Relaxed structures from a DFT study of a free-standing 1.78 nm thick (110) film of Mo (Im-3m); 8 atomic layers, with 7.1 N atoms/nm² adsorbed in an ordered layer on the top face

They can include metastable forms, forms that only their symmetry keeps from distorting, and reference structures, such as a clean host or a free molecule. Many lattices were held, and may come from another functional.

A film (16 Mo and 1 N atoms), relaxed in PBEsol:
17
Lattice="1.821 2.5753 0 -3.642 2.5753 0 0 0 30.6" pbc="T T F"
Mo 0.9 1.288 7.706
Mo -0.009 3.863 7.719
Mo -0.924 2.577 9.798
Mo 1.809 2.575 9.806
Mo 0.892 1.29 12.005
Mo -0.016 3.864 12.017
Mo -0.933 2.578 14.204
Mo 1.8 2.577 14.216
Mo 0.884 1.291 16.402
Mo -0.025 3.865 16.413
Mo -0.944 2.581 18.596
Mo 1.789 2.58 18.611
Mo 0.889 1.282 20.771
Mo -0.032 3.865 20.834
Mo -0.92 2.56 22.914
Mo 1.779 2.582 23.087
N 0.427 1.607 24.097

A film (16 Mo and 1 N atoms), relaxed in r2SCAN:
17
Lattice="1.821 2.5753 0 -3.642 2.5753 0 0 0 30.6" pbc="T T F"
Mo 0.83 1.24 7.613
Mo -0.082 3.816 7.625
Mo -0.991 2.527 9.738
Mo 1.74 2.528 9.749
Mo 0.832 1.239 11.981
Mo -0.08 3.815 11.996
Mo -0.989 2.526 14.215
Mo 1.741 2.527 14.231
Mo 0.832 1.238 16.446
Mo -0.079 3.814 16.462
Mo -0.984 2.523 18.673
Mo 1.745 2.524 18.695
Mo 0.825 1.243 20.884
Mo -0.077 3.813 20.956
Mo -1.016 2.545 23.056
Mo 1.751 2.52 23.243
N -2.389 3.516 24.268
